Relaxed structures from a DFT study of interstitial H in a stack of amorphous SiO2 between TiN(001) electrodes with 1.7 more O per nm²

They can include metastable forms and reference structures, such as a clean host or a free molecule. Learned potentials proposed many of the starting structures, and made any amorphous part.

A periodic cell (HN65O92Si44Ti65), relaxed in r2SCAN:
267
Lattice="10.79 0 0 0 10.79 0 -0.142 -1.2255 29.3194" pbc="T T T"
N 3.229 2.694 0.042
N 4.898 5.165 0.032
N 2.39 6.885 0.026
Ti 4.426 7.311 0.045
N 3.997 9.33 0.034
N 8.242 10.18 0.048
N 1.542 0.213 0.104
Ti 3.618 0.566 0.082
N 5.737 1.027 0.101
Ti 7.822 1.383 0.119
N 9.923 1.862 0.096
Ti 9.577 3.958 0.085
N 0.774 4.349 0.053
N 9.03 6.037 0.139
N 6.578 7.703 0.1
N 10.681 8.521 0.128
Ti 1.191 2.284 0.193
Ti 2.816 4.761 0.156
Ti 8.641 8.123 0.206
Ti 10.282 10.606 0.217
N 3.653 0.617 2.137
Ti 5.721 1.04 2.138
N 5.336 3.119 2.121
N 9.457 3.95 2.14
N 2.83 4.782 2.138
Ti 4.934 5.184 2.133
N 6.978 5.604 2.114
N 0.334 6.439 2.15
N 4.471 7.256 2.133
N 1.987 8.923 2.149
Ti 4.036 9.332 2.144
N 6.132 9.75 2.132
Ti 1.589 0.155 2.197
N 7.796 1.47 2.157
Ti 9.869 1.9 2.202
N 1.178 2.285 2.162
Ti 3.305 2.695 2.152
Ti 7.384 3.548 2.249
Ti 0.72 4.397 2.184
Ti 9.042 5.997 2.185
Ti 2.408 6.902 2.163
Ti 6.522 7.655 2.173
N 8.631 8.096 2.187
Ti 10.754 8.484 2.213
Ti 8.194 10.185 2.196
N 10.285 10.585 2.192
Ti 3.657 0.621 4.22
N 5.667 0.954 4.203
N 7.439 3.616 4.22
Ti 9.49 3.966 4.248
N 1.583 0.202 4.291
Ti 7.769 1.438 4.303
N 9.874 1.872 4.316
Ti 1.181 2.285 4.308
N 3.252 2.699 4.267
Ti 5.312 3.103 4.327
N 0.757 4.37 4.294
Ti 2.825 4.779 4.253
N 4.898 5.183 4.265
Ti 6.955 5.633 4.252
N 9.051 6.024 4.296
Ti 0.341 6.441 4.295
N 2.401 6.86 4.282
Ti 4.471 7.268 4.279
N 6.547 7.689 4.29
Ti 8.63 8.095 4.31
N 10.714 8.494 4.3
N 4.055 9.339 4.276
Ti 6.144 9.735 4.283
N 8.207 10.169 4.303
Ti 10.285 10.564 4.299
Ti 1.985 8.923 4.357
H 6.575 2.268 5.37
Ti 9.9 1.889 6.335
N 10.293 -0.219 6.427
Ti 1.604 0.202 6.405
N 3.668 0.64 6.436
Ti 5.741 1.07 6.374
N 1.156 2.284 6.376
Ti 3.193 2.682 6.366
Ti 7.415 3.547 6.395
Ti 0.692 4.364 6.412
N 2.81 4.785 6.412
Ti 4.922 5.236 6.396
N 6.969 5.598 6.446
Ti 9.018 5.974 6.411
Ti 2.412 6.859 6.397
N 4.47 7.282 6.424
Ti 6.536 7.655 6.395
N 8.63 8.072 6.414
Ti 10.713 8.484 6.402
N 2 8.925 6.441
Ti 4.084 9.372 6.405
N 6.142 9.763 6.418
Ti 8.198 10.148 6.402
N 7.899 1.417 6.536
N 5.241 3.182 6.475
N 9.45 3.925 6.463
N 0.324 6.425 6.456
Ti 1.24 2.284 8.399
N 3.212 2.742 8.402
Ti 5.271 3.15 8.399
Ti 2.828 4.778 8.432
Ti 8.616 8.053 8.411
Ti 10.273 10.426 8.446
N 1.594 0.2 8.489
N 5.741 1.068 8.514
Ti 7.746 1.42 8.461
N 7.376 3.549 8.52
N 0.716 4.305 8.451
N 4.867 5.21 8.544
N 2.434 6.853 8.503
Ti 4.462 7.287 8.463
N 6.542 7.677 8.455
Ti 2.01 8.947 8.46
N 4.062 9.405 8.5
N 8.234 10.151 8.495
N 9.023 6.021 8.551
Ti 0.364 6.439 8.647
N 10.701 8.474 8.553
Ti 6.16 9.77 8.579
Ti 3.699 0.698 8.714
Ti 9.383 4.09 8.838
Ti 6.895 5.635 8.762
N 9.816 1.766 9.049
O 6.333 9.629 10.444
O 1.152 2.079 10.535
O 0.623 6.072 10.475
O 3.647 1.422 10.579
Si 10.427 1.448 10.615
O 6.821 5.839 10.63
O 10.496 -0.225 10.694
O 9.326 4.142 10.741
O 2.646 4.091 10.87
O 4.168 8.032 10.906
O 1.764 8.776 10.935
Si 2.612 2.446 11.24
Si 1.526 5.205 11.466
Si 5.441 8.934 11.531
Si 0.669 9.707 11.719
O 8.544 7.536 11.794
Si 2.836 7.857 11.838
O 9.862 2.011 12.017
Si 7.161 6.647 11.957
Si 9.881 3.658 12.173
O 2.461 6.335 12.169
O 0.577 4.301 12.416
O 6.105 7.772 12.418
O 4.914 10.082 12.541
O 1.411 0.033 12.561
O 10.692 8.713 12.689
O 2.523 2.281 12.867
Si 9.363 7.945 13.133
O 7.287 5.724 13.285
O 3.02 8.542 13.297
O 9.105 3.956 13.564
Si 2.034 0.978 13.709
Si 4.069 9.669 13.848
O 9.727 6.541 13.867
Si 8.605 5.376 14.146
O 8.567 8.927 14.157
O 3.275 0.181 14.386
O 0.902 1.234 14.831
O 5.041 9.036 14.953
O 8.316 5.427 15.737
Si 8.735 9.243 15.751
O 9.998 -0.523 15.973
Si 0.426 0.552 16.238
O 7.24 9.695 16.309
O 9.216 7.865 16.442
Si 5.667 9.181 16.432
Si 9.114 6.309 16.849
O 1.836 0.073 16.92
O 10.539 5.58 17.081
O 4.548 -0.68 17.207
O 10.538 1.66 17.184
O 5.701 7.722 17.162
Si 3.03 -0.548 17.839
O 2.4 8.763 18.111
O 8.408 6.328 18.296
O 1.887 6.084 18.354
Si 0.523 5.208 18.464
O 0.581 3.599 18.65
Si 10.547 2.194 18.703
Si 5.602 7.316 18.733
O 6.067 5.768 18.955
Si 2.531 7.428 19.001
O 3.295 0.353 19.177
O 8.998 2.272 19.222
O 4.093 7.237 19.273
O 6.311 8.582 19.509
O 0.548 1.138 19.641
O 6.907 0.52 19.733
O 10.457 5.702 19.761
Si 8.942 6.255 19.824
O 6.649 3.17 19.949
Si 7.689 1.912 20.135
Si 6.469 4.778 20.187
O 1.84 7.713 20.443
O 8.971 7.714 20.454
Si 6.373 9.92 20.456
O 7.938 5.295 20.66
Si 3.484 0.268 20.798
O 10.149 -0.84 20.92
O 2.466 5.175 20.945
O 4.856 -0.61 21.036
Si 0.513 0.294 21.025
O 2.016 -0.278 21.312
O 5.297 5.021 21.271
Si 9.022 8.934 21.49
Si 2.012 6.628 21.625
O 7.527 9.578 21.566
O 3.69 1.646 21.654
O 8.193 1.697 21.674
Si 3.828 5.172 21.894
O 0.02 1.292 22.2
O 0.707 6.66 22.524
O 3.433 6.666 22.488
Si 9.355 1.655 22.812
O 9.506 8.395 22.938
O 3.641 3.998 22.952
Si 3.686 2.398 23.101
O 9.141 5.823 23.172
O 9.505 3.158 23.379
Si 10.21 7.015 23.423
O 7.095 4.087 23.708
O 5.144 2.153 23.826
O 2.326 2.068 23.938
Si 8.674 4.452 23.884
O 9.037 0.559 23.993
Si 6.122 3.154 24.643
O -0.032 7.195 24.935
O 1.777 9.208 25.049
O 3.877 0.128 25.105
Si 1.438 2.175 25.29
O 9.065 4.715 25.423
Si 9.697 0.213 25.462
O 0.311 1.03 25.453
O 0.673 3.572 25.519
O 5.136 4.15 25.468
O 4.138 8.236 25.521
O 6.286 6.589 25.573
O 7.135 2.412 25.665
Si 3.219 9.531 25.677
Si 0.558 8.421 25.825
O 10.103 9.487 25.883
Si 10.216 4.155 26.395
Si 5.794 5.26 26.423
Si 5.289 7.572 26.42
O 2.494 1.964 26.518
O 8.617 0.617 26.621
Si 3.742 0.923 26.563
Si 7.961 2.084 27.017
O 3.238 -0.561 27.233
O 4.993 1.585 27.249
O 9.395 2.951 27.209
O 4.639 6.196 27.226
O 1.226 7.967 27.22
O 6.882 4.618 27.372
O -0.008 5.222 27.413
O 5.99 8.602 27.381
N 7.375 2.121 28.654
Ti 1.718 7.724 29.053
Ti 5.107 1.853 29.165
Ti 6.836 4.496 29.273
Ti 0.19 5.242 29.274
Ti 6.057 8.531 29.282

A periodic cell (HN65O92Si44Ti65), relaxed in r2SCAN:
267
Lattice="10.79 0 0 0 10.79 0 -0.142 -1.2255 29.3194" pbc="T T T"
N 3.219 2.69 0.026
N 0.773 4.35 0.046
N 4.886 5.174 0.011
N 2.386 6.884 0.017
Ti 4.43 7.304 0.034
N 3.999 9.327 0.026
N 8.245 10.163 0.031
N 1.546 0.207 0.096
Ti 3.622 0.558 0.072
N 5.736 1.019 0.095
Ti 7.823 1.369 0.102
N 9.924 1.855 0.083
Ti 9.576 3.958 0.083
Ti 2.806 4.767 0.141
N 9.031 6.032 0.138
N 6.574 7.7 0.094
N 10.683 8.513 0.123
Ti 1.194 2.277 0.181
Ti 8.637 8.115 0.197
Ti 10.287 10.596 0.202
N 3.659 0.616 2.127
Ti 5.729 1.038 2.147
N 7.804 1.449 2.122
N 1.174 2.28 2.144
Ti 3.293 2.686 2.124
N 5.319 3.117 2.082
N 9.455 3.939 2.134
N 2.821 4.78 2.121
Ti 4.93 5.184 2.116
N 6.97 5.596 2.102
N 0.331 6.433 2.145
N 4.469 7.257 2.121
N 1.99 8.92 2.14
Ti 4.035 9.335 2.135
N 6.133 9.747 2.126
Ti 1.593 0.143 2.187
Ti 9.868 1.89 2.189
Ti 7.37 3.525 2.15
Ti 0.71 4.4 2.176
Ti 9.034 5.982 2.186
Ti 2.407 6.903 2.153
Ti 6.519 7.647 2.167
N 8.631 8.087 2.174
Ti 10.76 8.475 2.206
Ti 8.197 10.178 2.164
N 10.29 10.576 2.177
Ti 3.668 0.619 4.216
N 5.728 1.042 4.25
Ti 7.848 1.303 4.229
N 3.211 2.696 4.25
Ti 5.159 3.138 4.228
N 7.415 3.576 4.222
Ti 9.517 3.961 4.231
Ti 2.808 4.79 4.245
N 4.888 5.202 4.245
Ti 6.948 5.654 4.233
N 1.59 0.197 4.283
N 9.887 1.865 4.296
Ti 1.193 2.282 4.295
N 0.752 4.37 4.285
N 9.042 6.014 4.297
Ti 0.334 6.436 4.296
N 2.399 6.864 4.272
Ti 4.477 7.26 4.267
N 6.546 7.687 4.283
Ti 8.625 8.102 4.305
N 10.723 8.488 4.29
Ti 1.998 8.922 4.348
N 4.065 9.34 4.272
Ti 6.142 9.732 4.276
N 8.224 10.124 4.284
Ti 10.301 10.555 4.283
H 6.954 2.881 4.855
Ti 9.865 1.885 6.318
N 10.296 -0.211 6.415
Ti 1.618 0.201 6.396
N 3.67 0.644 6.424
Ti 5.732 1.054 6.364
N 7.814 1.476 6.406
N 1.155 2.283 6.372
Ti 3.223 2.684 6.356
N 5.33 3.139 6.378
Ti 0.69 4.367 6.405
N 2.82 4.781 6.398
Ti 4.942 5.206 6.379
N 6.978 5.606 6.448
Ti 9.03 5.966 6.405
Ti 2.419 6.865 6.387
N 4.479 7.275 6.415
Ti 6.54 7.659 6.389
N 8.634 8.081 6.409
Ti 10.722 8.486 6.392
N 2.005 8.926 6.433
Ti 4.081 9.381 6.398
N 6.149 9.758 6.408
Ti 8.199 10.186 6.403
N 9.468 3.928 6.472
N 0.332 6.429 6.452
Ti 7.472 3.594 6.59
Ti 10.278 -0.347 8.436
Ti 7.75 1.406 8.427
Ti 1.267 2.289 8.39
N 3.229 2.739 8.393
Ti 5.264 3.139 8.376
N 0.725 4.311 8.45
Ti 2.841 4.779 8.413
Ti 8.623 8.077 8.4
N 1.599 0.203 8.478
N 5.75 1.071 8.508
N 4.879 5.205 8.528
N 2.445 6.857 8.494
Ti 4.468 7.28 8.45
N 6.545 7.678 8.451
N 10.709 8.485 8.54
Ti 2.015 8.951 8.454
N 4.067 9.404 8.489
N 8.239 10.154 8.486
N 7.391 3.571 8.563
N 9.034 6.037 8.553
Ti 0.375 6.444 8.642
Ti 6.159 9.772 8.569
Ti 3.708 0.701 8.707
Ti 6.9 5.662 8.781
Ti 9.418 4.107 8.867
N 9.821 1.775 9.045
O 6.336 9.63 10.439
O 1.161 2.085 10.528
O 0.642 6.073 10.47
O 3.654 1.424 10.577
Si 10.435 1.458 10.61
O 6.82 5.856 10.643
O 10.503 -0.216 10.691
O 9.345 4.16 10.758
O 2.659 4.092 10.873
O 4.172 8.044 10.91
O 1.765 8.781 10.939
Si 2.62 2.446 11.241
Si 1.542 5.209 11.466
Si 5.447 8.945 11.533
Si 0.671 9.715 11.72
O 8.548 7.545 11.808
Si 2.843 7.866 11.841
O 9.878 2.021 12.018
Si 7.164 6.661 11.972
Si 9.9 3.666 12.187
O 2.474 6.342 12.17
O 0.595 4.311 12.425
O 6.108 7.786 12.429
O 4.921 10.092 12.546
O 1.415 0.039 12.563
O 10.693 8.726 12.694
O 2.527 2.283 12.868
Si 9.369 7.954 13.146
O 7.295 5.731 13.295
O 3.026 8.551 13.301
O 9.121 3.964 13.575
Si 2.037 0.982 13.713
O 9.736 6.55 13.878
Si 4.075 9.677 13.852
Si 8.615 5.384 14.155
O 8.571 8.931 14.173
O 3.279 0.187 14.391
O 0.904 1.234 14.836
O 5.045 9.044 14.961
O 8.32 5.432 15.745
Si 8.737 9.245 15.767
O 9.999 -0.52 15.987
Si 0.429 0.554 16.246
O 7.241 9.694 16.324
Si 5.667 9.181 16.441
O 9.217 7.868 16.46
O 1.839 0.072 16.926
Si 9.115 6.311 16.861
O 10.539 5.581 17.094
O 4.548 -0.683 17.219
O 10.545 1.662 17.194
O 5.698 7.72 17.169
Si 3.029 -0.549 17.849
O 2.396 8.765 18.125
O 8.403 6.321 18.305
O 1.884 6.085 18.368
Si 0.521 5.208 18.478
Si 10.546 2.194 18.714
O 0.577 3.6 18.664
Si 5.598 7.314 18.74
O 6.062 5.765 18.965
Si 2.528 7.428 19.014
O 3.292 0.354 19.186
O 8.995 2.268 19.229
O 4.091 7.237 19.283
O 6.309 8.579 19.517
O 6.902 0.517 19.738
O 0.546 1.143 19.657
O 10.452 5.702 19.774
Si 8.936 6.249 19.834
O 6.645 3.165 19.957
Si 7.686 1.908 20.142
Si 6.463 4.773 20.195
O 1.838 7.71 20.457
O 8.959 7.709 20.463
Si 6.369 9.917 20.463
O 7.931 5.289 20.669
Si 3.479 0.263 20.806
O 10.144 -0.846 20.914
O 4.851 -0.615 21.043
Si 0.508 0.287 21.034
O 2.458 5.171 20.954
O 2.011 -0.285 21.318
O 5.289 5.013 21.278
Si 9.016 8.933 21.492
Si 2.007 6.623 21.636
O 7.523 9.578 21.573
O 3.685 1.64 21.663
O 8.189 1.689 21.68
Si 3.821 5.164 21.903
O 0.011 1.27 22.218
O 0.701 6.655 22.535
O 3.427 6.658 22.499
Si 9.348 1.652 22.822
O 9.504 8.399 22.941
O 3.632 3.99 22.959
Si 3.678 2.39 23.11
O 9.13 5.827 23.174
O 9.507 3.162 23.369
Si 10.201 7.016 23.427
O 7.091 4.074 23.706
O 5.136 2.147 23.835
O 2.314 2.059 23.94
Si 8.669 4.449 23.879
O 9.021 0.572 24.017
Si 6.116 3.149 24.648
O -0.047 7.201 24.94
O 1.765 9.215 25.049
O 3.873 0.126 25.102
Si 1.431 2.17 25.296
O 9.059 4.71 25.419
Si 9.68 0.219 25.485
O 0.298 1.032 25.477
O 0.669 3.569 25.522
O 5.132 4.152 25.465
O 4.128 8.234 25.513
O 6.282 6.59 25.563
O 7.125 2.414 25.679
Si 3.212 9.531 25.672
Si 0.548 8.426 25.827
O 10.091 9.492 25.9
Si 10.209 4.153 26.392
Si 5.794 5.262 26.418
Si 5.284 7.572 26.408
O 2.495 1.961 26.517
O 8.597 0.62 26.646
Si 3.745 0.921 26.562
Si 7.946 2.095 27.037
O 3.236 -0.565 27.228
O 9.386 2.954 27.212
O 4.637 6.197 27.217
O 1.224 7.966 27.216
O 4.996 1.578 27.25
O 6.883 4.62 27.366
O -0.017 5.226 27.406
O 5.985 8.601 27.371
N 7.374 2.139 28.686
Ti 1.723 7.717 29.045
Ti 5.091 1.852 29.18
Ti 6.831 4.489 29.271
Ti 0.183 5.243 29.263
Ti 6.051 8.526 29.273

A periodic cell (HN65O92Si44Ti65), relaxed in r2SCAN:
267
Lattice="10.79 0 0 0 10.79 0 -0.142 -1.2255 29.3194" pbc="T T T"
N 3.225 2.692 0.038
N 4.894 5.163 0.026
N 2.387 6.885 0.024
Ti 4.431 7.316 0.049
N 3.999 9.332 0.035
N 8.245 10.181 0.048
N 1.544 0.209 0.104
Ti 3.619 0.559 0.086
N 5.738 1.028 0.107
Ti 7.825 1.387 0.12
N 9.921 1.862 0.096
Ti 9.568 3.959 0.088
N 0.767 4.35 0.056
Ti 2.807 4.763 0.147
N 9.023 6.033 0.145
N 6.582 7.704 0.097
N 10.684 8.52 0.13
Ti 1.19 2.282 0.191
Ti 8.639 8.122 0.205
Ti 10.286 10.607 0.216
N 3.659 0.619 2.142
N 7.799 1.471 2.149
Ti 3.299 2.691 2.144
N 5.333 3.115 2.105
N 9.448 3.945 2.149
N 2.821 4.778 2.126
Ti 4.933 5.177 2.114
N 6.973 5.602 2.129
N 4.473 7.255 2.139
Ti 4.04 9.336 2.146
N 6.134 9.759 2.134
Ti 1.593 0.153 2.199
Ti 5.726 1.043 2.15
Ti 9.869 1.899 2.202
N 1.175 2.283 2.16
Ti 0.711 4.391 2.186
Ti 9.041 5.992 2.19
N 0.331 6.437 2.154
Ti 2.408 6.902 2.164
Ti 6.525 7.659 2.171
N 8.636 8.099 2.183
Ti 10.759 8.487 2.213
N 1.991 8.924 2.155
Ti 8.197 10.191 2.193
N 10.288 10.587 2.192
Ti 7.374 3.539 2.272
Ti 3.665 0.622 4.227
Ti 2.813 4.775 4.244
N 4.839 5.113 4.189
N 6.597 7.764 4.233
N 1.586 0.201 4.293
N 5.719 1.036 4.269
Ti 7.791 1.435 4.297
N 9.88 1.871 4.315
Ti 1.18 2.281 4.306
N 3.235 2.691 4.257
Ti 5.285 3.101 4.303
N 7.39 3.545 4.288
Ti 9.481 3.964 4.262
N 0.748 4.368 4.294
Ti 6.942 5.624 4.282
N 9.037 6.019 4.306
Ti 0.338 6.438 4.298
N 2.405 6.858 4.287
Ti 4.478 7.267 4.27
Ti 8.64 8.097 4.303
N 10.72 8.495 4.299
N 4.065 9.337 4.287
Ti 6.153 9.764 4.292
N 8.217 10.166 4.295
Ti 10.287 10.566 4.294
Ti 1.984 8.921 4.367
H 5.719 6.421 5.353
Ti 9.879 1.878 6.348
N 10.289 -0.215 6.42
Ti 1.61 0.209 6.407
N 3.659 0.641 6.434
Ti 5.718 1.036 6.385
N 7.804 1.459 6.43
N 1.155 2.283 6.376
Ti 3.21 2.687 6.355
N 5.315 3.137 6.398
Ti 7.44 3.557 6.408
Ti 0.689 4.354 6.412
N 2.827 4.781 6.405
Ti 4.945 5.243 6.373
Ti 9.04 5.963 6.429
Ti 2.397 6.855 6.407
Ti 6.518 7.631 6.384
N 8.62 8.075 6.415
Ti 10.713 8.492 6.404
N 1.996 8.928 6.449
Ti 4.075 9.389 6.42
N 6.141 9.745 6.419
Ti 8.193 10.171 6.392
N 9.462 3.92 6.473
N 7.049 5.555 6.546
N 0.327 6.426 6.461
N 4.398 7.334 6.51
Ti 10.258 -0.35 8.439
Ti 7.738 1.437 8.425
Ti 1.258 2.283 8.395
N 3.23 2.739 8.396
Ti 5.291 3.134 8.369
Ti 2.84 4.77 8.424
N 6.542 7.678 8.445
Ti 8.62 8.058 8.409
N 1.591 0.204 8.49
N 5.745 1.069 8.521
N 7.385 3.526 8.537
N 0.731 4.306 8.452
N 4.872 5.196 8.521
N 2.431 6.852 8.515
Ti 4.454 7.287 8.491
Ti 1.997 8.955 8.467
N 4.057 9.411 8.507
N 8.23 10.159 8.481
N 9.041 6.024 8.565
N 10.695 8.479 8.552
Ti 6.164 9.771 8.574
Ti 3.705 0.704 8.721
Ti 6.912 5.62 8.75
Ti 0.363 6.438 8.661
Ti 9.393 4.079 8.842
N 9.821 1.771 9.038
O 6.344 9.616 10.442
O 1.154 2.083 10.532
O 0.621 6.071 10.483
O 3.646 1.42 10.584
Si 10.428 1.453 10.607
O 6.814 5.846 10.622
O 10.495 -0.22 10.689
O 9.333 4.142 10.744
O 2.65 4.091 10.872
O 4.171 8.032 10.903
O 1.766 8.783 10.933
Si 2.612 2.446 11.242
Si 1.53 5.203 11.469
Si 5.449 8.932 11.531
Si 0.665 9.711 11.715
O 8.539 7.536 11.794
Si 2.838 7.861 11.835
O 9.865 2.011 12.013
Si 7.158 6.644 11.954
Si 9.886 3.657 12.176
O 2.465 6.338 12.165
O 0.583 4.299 12.42
O 6.102 7.767 12.424
O 4.92 10.081 12.539
O 1.405 0.034 12.563
O 10.689 8.711 12.678
O 2.52 2.281 12.869
Si 9.361 7.945 13.131
O 7.29 5.716 13.28
O 3.022 8.545 13.293
O 9.112 3.954 13.568
Si 2.032 0.978 13.71
Si 4.072 9.671 13.845
O 9.727 6.542 13.865
Si 8.607 5.375 14.145
O 8.57 8.929 14.157
O 3.276 0.181 14.383
O 0.902 1.235 14.833
O 5.041 9.038 14.954
O 8.315 5.429 15.736
Si 8.736 9.243 15.751
O 9.998 -0.522 15.975
Si 0.426 0.553 16.24
O 7.241 9.693 16.31
O 9.218 7.865 16.441
Si 5.667 9.182 16.432
Si 9.113 6.31 16.849
O 1.836 0.074 16.922
O 10.536 5.578 17.082
O 4.548 -0.678 17.208
O 10.537 1.66 17.186
O 5.698 7.723 17.163
Si 3.031 -0.547 17.841
O 2.401 8.765 18.113
O 8.405 6.332 18.296
O 1.884 6.086 18.356
Si 0.521 5.208 18.465
Si 10.547 2.195 18.704
O 0.581 3.6 18.652
Si 5.599 7.317 18.734
O 6.065 5.768 18.955
Si 2.529 7.429 19.003
O 3.296 0.354 19.179
O 8.998 2.272 19.224
O 4.092 7.237 19.276
O 6.309 8.582 19.512
O 0.549 1.139 19.642
O 6.906 0.52 19.736
O 10.453 5.701 19.762
Si 8.94 6.258 19.823
O 6.65 3.172 19.952
Si 7.689 1.913 20.137
Si 6.468 4.78 20.188
O 1.838 7.714 20.445
O 8.975 7.718 20.453
Si 6.372 9.92 20.459
O 7.934 5.301 20.661
Si 3.483 0.268 20.8
O 10.146 -0.834 20.923
O 2.466 5.177 20.945
O 4.855 -0.609 21.039
Si 0.513 0.296 21.026
O 2.015 -0.278 21.313
O 5.296 5.022 21.272
Si 9.021 8.936 21.491
Si 2.011 6.629 21.626
O 7.525 9.577 21.568
O 3.688 1.646 21.656
O 8.193 1.697 21.675
Si 3.827 5.173 21.896
O 0.022 1.296 22.2
O 0.706 6.658 22.524
O 3.431 6.668 22.489
Si 9.356 1.656 22.812
O 9.506 8.395 22.939
O 3.64 3.999 22.952
Si 3.684 2.399 23.102
O 9.139 5.822 23.171
O 9.505 3.158 23.382
Si 10.209 7.014 23.422
O 7.093 4.087 23.706
O 5.142 2.154 23.827
O 2.324 2.071 23.938
Si 8.672 4.452 23.884
O 9.04 0.558 23.992
Si 6.12 3.155 24.643
O -0.034 7.193 24.934
O 1.776 9.206 25.046
O 3.873 0.129 25.104
Si 1.437 2.177 25.292
O 9.063 4.716 25.423
Si 9.698 0.212 25.462
O 0.312 1.03 25.457
O 0.672 3.574 25.523
O 5.136 4.152 25.466
O 4.138 8.237 25.519
O 6.286 6.592 25.57
O 7.134 2.413 25.663
Si 3.218 9.531 25.675
Si 0.558 8.419 25.822
O 10.104 9.486 25.882
Si 10.214 4.156 26.396
Si 5.793 5.264 26.421
Si 5.29 7.576 26.418
O 2.495 1.966 26.518
O 8.616 0.616 26.619
Si 3.741 0.921 26.564
Si 7.961 2.083 27.015
O 3.235 -0.563 27.231
O 4.994 1.579 27.249
O 9.394 2.95 27.208
O 4.64 6.2 27.225
O 1.227 7.964 27.216
O 6.881 4.621 27.369
O -0.015 5.223 27.416
O 5.991 8.607 27.378
N 7.375 2.124 28.652
Ti 1.718 7.72 29.046
Ti 5.104 1.847 29.167
Ti 6.839 4.491 29.266
Ti 0.189 5.241 29.277
Ti 6.059 8.539 29.28
